Relaxed structures from a DFT study of Mo((CH3)3CN)2(CH3NCH2)(N(CH3)2) adsorbed on Mo/N-terminated β-Mo2N(001)

They can include metastable forms and reference structures, such as a clean host or a free molecule. Learned potentials proposed many of the starting structures, and made any amorphous part.

A slab (C12H29Mo109N58), relaxed in rev-vdW-DF2 with the first 108 atoms held:
208
Lattice="12.7318 0 0 0 12.7318 0 0 0 27.5" pbc="T T F"
Mo 2.132 0 6
Mo 6.376 0 6
Mo 10.62 0 6
Mo 2.132 4.244 6
Mo 6.376 4.244 6
Mo 10.62 4.244 6
Mo 2.132 8.488 6
Mo 6.376 8.488 6
Mo 10.62 8.488 6
N 0.01 0 6.094
N 4.254 0 6.094
N 8.498 0 6.094
N 0.01 4.244 6.094
N 4.254 4.244 6.094
N 8.498 4.244 6.094
N 0.01 8.488 6.094
N 4.254 8.488 6.094
N 8.498 8.488 6.094
Mo 0.01 2.122 6.189
Mo 4.254 2.122 6.189
Mo 8.498 2.122 6.189
Mo 0.01 6.366 6.189
Mo 4.254 6.366 6.189
Mo 8.498 6.366 6.189
Mo 0.01 10.61 6.189
Mo 4.254 10.61 6.189
Mo 8.498 10.61 6.189
Mo 2.132 2.122 7.997
Mo 6.376 2.122 7.997
Mo 10.62 2.122 7.997
Mo 2.132 6.366 7.997
Mo 6.376 6.366 7.997
Mo 10.62 6.366 7.997
Mo 2.132 10.61 7.997
Mo 6.376 10.61 7.997
Mo 10.62 10.61 7.997
N 2.132 0 8.091
N 6.376 0 8.091
N 10.62 0 8.091
N 2.132 4.244 8.091
N 6.376 4.244 8.091
N 10.62 4.244 8.091
N 2.132 8.488 8.091
N 6.376 8.488 8.091
N 10.62 8.488 8.091
Mo 0.01 0 8.185
Mo 4.254 0 8.185
Mo 8.498 0 8.185
Mo 0.01 4.244 8.185
Mo 4.254 4.244 8.185
Mo 8.498 4.244 8.185
Mo 0.01 8.488 8.185
Mo 4.254 8.488 8.185
Mo 8.498 8.488 8.185
Mo 0.01 2.122 9.993
Mo 4.254 2.122 9.993
Mo 8.498 2.122 9.993
Mo 0.01 6.366 9.993
Mo 4.254 6.366 9.993
Mo 8.498 6.366 9.993
Mo 0.01 10.61 9.993
Mo 4.254 10.61 9.993
Mo 8.498 10.61 9.993
N 2.132 2.122 10.088
N 6.376 2.122 10.088
N 10.62 2.122 10.088
N 2.132 6.366 10.088
N 6.376 6.366 10.088
N 10.62 6.366 10.088
N 2.132 10.61 10.088
N 6.376 10.61 10.088
N 10.62 10.61 10.088
Mo 2.132 0 10.182
Mo 6.376 0 10.182
Mo 10.62 0 10.182
Mo 2.132 4.244 10.182
Mo 6.376 4.244 10.182
Mo 10.62 4.244 10.182
Mo 2.132 8.488 10.182
Mo 6.376 8.488 10.182
Mo 10.62 8.488 10.182
Mo 0.01 0 11.99
Mo 4.254 0 11.99
Mo 8.498 0 11.99
Mo 0.01 4.244 11.99
Mo 4.254 4.244 11.99
Mo 8.498 4.244 11.99
Mo 0.01 8.488 11.99
Mo 4.254 8.488 11.99
Mo 8.498 8.488 11.99
N 0.01 2.122 12.084
N 4.254 2.122 12.084
N 8.498 2.122 12.084
N 0.01 6.366 12.084
N 4.254 6.366 12.084
N 8.498 6.366 12.084
N 0.01 10.61 12.084
N 4.254 10.61 12.084
N 8.498 10.61 12.084
Mo 2.132 2.122 12.178
Mo 6.376 2.122 12.178
Mo 10.62 2.122 12.178
Mo 2.132 6.366 12.178
Mo 6.376 6.366 12.178
Mo 10.62 6.366 12.178
Mo 2.132 10.61 12.178
Mo 6.376 10.61 12.178
Mo 10.62 10.61 12.178
Mo 2.143 0.031 14.041
N 4.255 4.242 14.032
N 0.004 8.48 14.036
Mo 2.138 8.451 13.991
N 0.011 12.725 14.035
N 4.253 0 14.057
Mo 6.349 -0.001 14.147
N 0.013 4.243 14.059
Mo 2.122 4.232 14.149
Mo 6.385 4.241 14.14
N 8.501 4.247 14.058
Mo 10.625 4.247 14.143
N 4.25 8.486 14.051
Mo 6.354 8.485 14.131
N 8.5 8.496 14.055
N 8.503 12.729 14.054
Mo 4.26 6.364 14.247
Mo 10.649 8.497 14.185
Mo 4.271 10.61 14.242
Mo 12.666 10.604 14.246
Mo 10.634 12.72 14.163
Mo 0.018 2.118 14.263
Mo 4.251 2.117 14.253
Mo 8.479 2.124 14.257
Mo 0.026 6.386 14.27
Mo 8.493 6.371 14.258
Mo 8.535 10.612 14.253
Mo 2.157 6.364 15.942
Mo 8.5 0.029 16.045
Mo 12.664 0.017 16.043
Mo 2.142 2.112 15.96
Mo 6.38 2.123 15.968
Mo 10.607 2.142 15.966
Mo 4.265 4.236 16.004
Mo 12.726 4.249 16.05
Mo 6.388 6.359 15.962
Mo 10.629 6.376 15.977
N 2.124 8.441 16.04
Mo 8.536 8.469 16.047
Mo 2.145 10.607 15.957
Mo 10.573 10.618 15.973
N 2.071 0.021 16.116
Mo 8.489 4.25 16.056
Mo 12.723 8.579 16.134
Mo 6.312 10.594 16.122
N 6.429 8.443 16.247
Mo 4.273 8.563 16.196
Mo 4.254 12.632 16.217
N 6.395 0.031 16.268
N 10.577 0.013 16.348
N 2.129 4.234 16.288
N 6.37 4.242 16.316
N 10.609 4.257 16.305
N 10.616 8.503 16.384
H 3.149 2.447 17.998
H 3.263 5.863 18.027
C 0.727 9.371 18.146
N 1.716 10.491 18.057
Mo 4.05 10.564 18.064
H 0.055 11.835 18.087
N 4.054 8.587 18.197
N 4.062 12.558 18.238
H 1.855 6.989 18.275
N 6.252 10.558 18.302
H 5.576 2.061 18.443
H 6.46 8.461 18.529
H 1.687 12.544 18.479
H 6.521 12.64 18.521
H 1.192 8.509 18.632
C 1.06 11.668 18.598
H 5.521 6.362 18.705
C 2.75 6.54 18.744
H 1.817 1.485 18.775
H 7.967 9.398 18.772
H 12.61 9.686 18.779
H 7.992 11.661 18.806
C 2.821 1.904 18.919
C 6.866 9.383 18.938
C 6.89 11.713 18.948
C 3.78 7.583 19.236
C 3.925 0.876 19.273
C 5.207 1.729 19.435
H 2.384 5.906 19.568
C 5.03 6.757 19.614
H 2.739 2.674 19.703
H 0.791 11.532 19.663
H 6.012 1.197 19.952
H 4.979 2.638 20.014
H 6.699 9.409 20.032
H 6.697 11.701 20.039
H 4.727 5.894 20.229
H 5.761 7.339 20.187
H 2.343 8.854 20.298
C 3.273 8.304 20.5
C 3.614 0.214 20.628
H 2.66 12.403 20.602
H 4.036 9.022 20.846
H 4.413 12.231 20.884
H 3.087 7.592 21.318
H 3.56 0.963 21.433

A slab (C12H29Mo109N58), relaxed in rev-vdW-DF2 with the first 108 atoms held:
208
Lattice="12.7318 0 0 0 12.7318 0 0 0 27.5" pbc="T T F"
Mo 2.132 0 6
Mo 6.376 0 6
Mo 10.62 0 6
Mo 2.132 4.244 6
Mo 6.376 4.244 6
Mo 10.62 4.244 6
Mo 2.132 8.488 6
Mo 6.376 8.488 6
Mo 10.62 8.488 6
N 0.01 0 6.094
N 4.254 0 6.094
N 8.498 0 6.094
N 0.01 4.244 6.094
N 4.254 4.244 6.094
N 8.498 4.244 6.094
N 0.01 8.488 6.094
N 4.254 8.488 6.094
N 8.498 8.488 6.094
Mo 0.01 2.122 6.189
Mo 4.254 2.122 6.189
Mo 8.498 2.122 6.189
Mo 0.01 6.366 6.189
Mo 4.254 6.366 6.189
Mo 8.498 6.366 6.189
Mo 0.01 10.61 6.189
Mo 4.254 10.61 6.189
Mo 8.498 10.61 6.189
Mo 2.132 2.122 7.997
Mo 6.376 2.122 7.997
Mo 10.62 2.122 7.997
Mo 2.132 6.366 7.997
Mo 6.376 6.366 7.997
Mo 10.62 6.366 7.997
Mo 2.132 10.61 7.997
Mo 6.376 10.61 7.997
Mo 10.62 10.61 7.997
N 2.132 0 8.091
N 6.376 0 8.091
N 10.62 0 8.091
N 2.132 4.244 8.091
N 6.376 4.244 8.091
N 10.62 4.244 8.091
N 2.132 8.488 8.091
N 6.376 8.488 8.091
N 10.62 8.488 8.091
Mo 0.01 0 8.185
Mo 4.254 0 8.185
Mo 8.498 0 8.185
Mo 0.01 4.244 8.185
Mo 4.254 4.244 8.185
Mo 8.498 4.244 8.185
Mo 0.01 8.488 8.185
Mo 4.254 8.488 8.185
Mo 8.498 8.488 8.185
Mo 0.01 2.122 9.993
Mo 4.254 2.122 9.993
Mo 8.498 2.122 9.993
Mo 0.01 6.366 9.993
Mo 4.254 6.366 9.993
Mo 8.498 6.366 9.993
Mo 0.01 10.61 9.993
Mo 4.254 10.61 9.993
Mo 8.498 10.61 9.993
N 2.132 2.122 10.088
N 6.376 2.122 10.088
N 10.62 2.122 10.088
N 2.132 6.366 10.088
N 6.376 6.366 10.088
N 10.62 6.366 10.088
N 2.132 10.61 10.088
N 6.376 10.61 10.088
N 10.62 10.61 10.088
Mo 2.132 0 10.182
Mo 6.376 0 10.182
Mo 10.62 0 10.182
Mo 2.132 4.244 10.182
Mo 6.376 4.244 10.182
Mo 10.62 4.244 10.182
Mo 2.132 8.488 10.182
Mo 6.376 8.488 10.182
Mo 10.62 8.488 10.182
Mo 0.01 0 11.99
Mo 4.254 0 11.99
Mo 8.498 0 11.99
Mo 0.01 4.244 11.99
Mo 4.254 4.244 11.99
Mo 8.498 4.244 11.99
Mo 0.01 8.488 11.99
Mo 4.254 8.488 11.99
Mo 8.498 8.488 11.99
N 0.01 2.122 12.084
N 4.254 2.122 12.084
N 8.498 2.122 12.084
N 0.01 6.366 12.084
N 4.254 6.366 12.084
N 8.498 6.366 12.084
N 0.01 10.61 12.084
N 4.254 10.61 12.084
N 8.498 10.61 12.084
Mo 2.132 2.122 12.178
Mo 6.376 2.122 12.178
Mo 10.62 2.122 12.178
Mo 2.132 6.366 12.178
Mo 6.376 6.366 12.178
Mo 10.62 6.366 12.178
Mo 2.132 10.61 12.178
Mo 6.376 10.61 12.178
Mo 10.62 10.61 12.178
N 4.26 4.236 14.01
Mo 6.37 4.236 14.015
N 8.497 4.249 14.035
N 4.253 8.491 14.034
N 4.255 12.725 14.044
N 0.01 0.001 14.059
N 8.497 0.004 14.059
Mo 10.617 0.013 14.145
N 0.017 4.247 14.058
Mo 2.169 4.241 14.13
N 0.019 8.48 14.053
Mo 2.162 8.488 14.125
Mo 6.345 8.513 14.124
N 8.493 8.487 14.053
Mo 2.126 12.724 14.15
Mo 6.381 12.712 14.135
Mo 10.609 4.251 14.166
Mo 4.251 6.372 14.23
Mo 10.624 8.482 14.157
Mo 0.025 2.123 14.267
Mo 4.271 2.105 14.257
Mo 8.522 2.135 14.258
Mo 8.545 6.37 14.251
Mo 12.719 6.367 14.254
Mo 0.036 10.605 14.257
Mo 4.27 10.612 14.269
Mo 8.456 10.614 14.267
Mo 10.638 6.388 15.94
Mo 2.111 2.088 15.958
Mo 10.627 2.1 15.97
Mo 6.269 2.196 16.035
Mo 8.536 8.499 16.046
Mo 2.117 10.595 15.972
Mo 6.383 10.628 15.987
Mo 10.615 10.624 15.959
Mo 4.253 12.705 16.03
Mo 8.471 0.016 16.052
Mo 4.198 4.31 16.085
N 6.419 4.251 16.087
Mo 8.572 4.261 16.057
Mo 12.725 4.254 16.062
Mo 6.354 6.333 16.141
Mo 12.703 8.51 16.05
Mo 0.007 12.703 16.055
N 2.09 4.163 16.238
Mo 2.175 6.351 16.203
Mo 4.288 8.373 16.154
N 2.11 8.515 16.238
N 6.421 8.546 16.234
N 6.361 0.015 16.317
N 10.649 4.244 16.326
N 2.128 12.706 16.321
N 10.608 12.729 16.305
N 10.62 8.497 16.354
H 8.997 5.34 18.024
C 5.53 2.753 18.109
N 4.418 3.759 18.101
H 12.374 5.306 18.105
Mo 4.308 6.227 18.069
H 2.965 2.193 18.223
N 6.269 6.187 18.185
H 7.812 3.949 18.262
N 2.324 6.221 18.26
N 4.314 8.434 18.302
H 0.031 7.681 18.47
H 6.411 8.619 18.531
H 2.231 8.717 18.501
H 5.165 1.837 18.608
H 6.38 3.11 18.707
C 3.268 3.15 18.746
H 2.425 3.832 18.73
H 0.711 3.98 18.738
C 8.295 4.83 18.725
H 8.542 7.594 18.702
H 5.487 10.135 18.778
H 3.221 10.178 18.797
C 5.493 9.034 18.941
C 3.159 9.078 18.938
C 0.262 4.957 18.963
C 7.273 5.883 19.214
C 1.277 6.08 19.296
C 0.408 7.349 19.459
H 8.914 4.444 19.551
C 8.118 7.116 19.606
H 3.491 2.852 19.789
H 12.29 4.804 19.798
H 0.943 8.177 19.933
H 3.155 8.885 20.029
H 5.467 8.866 20.036
H 12.256 7.119 20.076
H 5.967 4.463 20.249
H 8.964 6.801 20.239
H 7.538 7.861 20.162
C 6.538 5.376 20.47
H 2.517 4.855 20.636
C 1.957 5.799 20.651
H 5.838 6.152 20.824
H 2.658 6.616 20.888
H 7.243 5.163 21.288
H 1.214 5.745 21.462

A slab (C12H29Mo109N58), relaxed in rev-vdW-DF2 with the first 108 atoms held:
208
Lattice="12.7318 0 0 0 12.7318 0 0 0 27.5" pbc="T T F"
Mo 2.132 0 6
Mo 6.376 0 6
Mo 10.62 0 6
Mo 2.132 4.244 6
Mo 6.376 4.244 6
Mo 10.62 4.244 6
Mo 2.132 8.488 6
Mo 6.376 8.488 6
Mo 10.62 8.488 6
N 0.01 0 6.094
N 4.254 0 6.094
N 8.498 0 6.094
N 0.01 4.244 6.094
N 4.254 4.244 6.094
N 8.498 4.244 6.094
N 0.01 8.488 6.094
N 4.254 8.488 6.094
N 8.498 8.488 6.094
Mo 0.01 2.122 6.189
Mo 4.254 2.122 6.189
Mo 8.498 2.122 6.189
Mo 0.01 6.366 6.189
Mo 4.254 6.366 6.189
Mo 8.498 6.366 6.189
Mo 0.01 10.61 6.189
Mo 4.254 10.61 6.189
Mo 8.498 10.61 6.189
Mo 2.132 2.122 7.997
Mo 6.376 2.122 7.997
Mo 10.62 2.122 7.997
Mo 2.132 6.366 7.997
Mo 6.376 6.366 7.997
Mo 10.62 6.366 7.997
Mo 2.132 10.61 7.997
Mo 6.376 10.61 7.997
Mo 10.62 10.61 7.997
N 2.132 0 8.091
N 6.376 0 8.091
N 10.62 0 8.091
N 2.132 4.244 8.091
N 6.376 4.244 8.091
N 10.62 4.244 8.091
N 2.132 8.488 8.091
N 6.376 8.488 8.091
N 10.62 8.488 8.091
Mo 0.01 0 8.185
Mo 4.254 0 8.185
Mo 8.498 0 8.185
Mo 0.01 4.244 8.185
Mo 4.254 4.244 8.185
Mo 8.498 4.244 8.185
Mo 0.01 8.488 8.185
Mo 4.254 8.488 8.185
Mo 8.498 8.488 8.185
Mo 0.01 2.122 9.993
Mo 4.254 2.122 9.993
Mo 8.498 2.122 9.993
Mo 0.01 6.366 9.993
Mo 4.254 6.366 9.993
Mo 8.498 6.366 9.993
Mo 0.01 10.61 9.993
Mo 4.254 10.61 9.993
Mo 8.498 10.61 9.993
N 2.132 2.122 10.088
N 6.376 2.122 10.088
N 10.62 2.122 10.088
N 2.132 6.366 10.088
N 6.376 6.366 10.088
N 10.62 6.366 10.088
N 2.132 10.61 10.088
N 6.376 10.61 10.088
N 10.62 10.61 10.088
Mo 2.132 0 10.182
Mo 6.376 0 10.182
Mo 10.62 0 10.182
Mo 2.132 4.244 10.182
Mo 6.376 4.244 10.182
Mo 10.62 4.244 10.182
Mo 2.132 8.488 10.182
Mo 6.376 8.488 10.182
Mo 10.62 8.488 10.182
Mo 0.01 0 11.99
Mo 4.254 0 11.99
Mo 8.498 0 11.99
Mo 0.01 4.244 11.99
Mo 4.254 4.244 11.99
Mo 8.498 4.244 11.99
Mo 0.01 8.488 11.99
Mo 4.254 8.488 11.99
Mo 8.498 8.488 11.99
N 0.01 2.122 12.084
N 4.254 2.122 12.084
N 8.498 2.122 12.084
N 0.01 6.366 12.084
N 4.254 6.366 12.084
N 8.498 6.366 12.084
N 0.01 10.61 12.084
N 4.254 10.61 12.084
N 8.498 10.61 12.084
Mo 2.132 2.122 12.178
Mo 6.376 2.122 12.178
Mo 10.62 2.122 12.178
Mo 2.132 6.366 12.178
Mo 6.376 6.366 12.178
Mo 10.62 6.366 12.178
Mo 2.132 10.61 12.178
Mo 6.376 10.61 12.178
Mo 10.62 10.61 12.178
N 4.255 0.001 14.036
N 0.001 4.249 14.041
N 8.501 4.247 14.038
N 4.255 8.488 14.036
N 8.497 8.482 14.042
N 0.012 0 14.058
N 8.497 -0.001 14.062
Mo 10.62 0.002 14.144
Mo 2.136 4.245 14.087
N 4.255 4.243 14.071
Mo 6.369 4.23 14.054
N 0.014 8.485 14.056
Mo 2.167 8.497 14.15
Mo 6.356 8.503 14.069
Mo 2.123 12.729 14.147
Mo 6.381 0.004 14.151
Mo 10.608 4.249 14.159
Mo 4.274 6.346 14.234
Mo 10.613 8.485 14.155
Mo 0.009 2.124 14.256
Mo 4.259 2.127 14.257
Mo 8.477 2.124 14.264
Mo 8.529 6.366 14.254
Mo 12.712 6.369 14.253
Mo 0.033 10.608 14.26
Mo 4.25 10.617 14.253
Mo 8.481 10.61 14.262
Mo 10.648 6.372 15.949
Mo 2.153 2.129 15.966
Mo 6.37 2.13 15.954
Mo 10.622 2.11 15.965
Mo 12.687 4.227 16.036
Mo 8.554 8.505 16.04
Mo 2.127 10.612 15.977
Mo 6.377 10.604 15.957
Mo 10.623 10.626 15.962
Mo 4.263 12.724 16.013
Mo 8.485 0.004 16.058
Mo 12.725 0.003 16.054
Mo 8.532 4.244 16.056
Mo 2.167 6.355 16.088
Mo 6.343 6.373 16.091
Mo 4.215 8.4 16.139
Mo 12.701 8.509 16.05
N 2.08 4.221 16.176
N 6.406 4.2 16.163
N 6.404 8.534 16.151
N 6.369 0.003 16.321
N 10.608 0.003 16.308
N 10.621 4.244 16.345
Mo 4.24 4.346 16.255
N 2.076 8.522 16.262
N 10.628 8.496 16.349
N 2.124 12.723 16.291
H 3.154 1.749 17.856
H 8.737 5.03 18.126
N 6.224 6.415 18.122
N 4.166 4.33 18.205
Mo 4.286 6.353 18.165
H 8.755 7.426 18.194
C 1.637 6.293 18.302
N 4.316 8.725 18.266
H 5.564 10.46 18.306
H 1.848 2.939 18.418
H 0.839 7.074 18.357
H 6.408 8.871 18.436
H 3.112 10.48 18.371
H 5.522 2.053 18.488
H 1.132 5.311 18.488
H 7.263 4.074 18.64
H 2.228 8.933 18.612
C 2.743 2.36 18.701
C 5.511 9.415 18.73
C 3.169 9.45 18.815
C 7.968 4.865 18.923
C 3.868 3.29 19.201
C 7.239 6.204 19.171
N 2.671 6.571 19.249
C 8.301 7.317 19.204
C 5.128 2.441 19.448
H 2.441 1.631 19.47
H 7.901 8.281 19.538
H 8.539 4.54 19.807
H 5.506 9.542 19.832
H 5.918 3.029 19.935
H 9.126 7.037 19.879
H 3.271 9.595 19.908
H 4.897 1.574 20.089
H 2.377 4.297 20.428
C 3.377 3.862 20.541
C 6.549 6.155 20.545
H 1.577 7.842 20.528
H 5.882 5.286 20.61
C 2.309 7.013 20.569
H 5.958 7.072 20.707
H 4.048 4.638 20.931
H 3.197 7.354 21.125
H 1.838 6.198 21.153
H 3.317 3.053 21.286
H 7.29 6.079 21.356
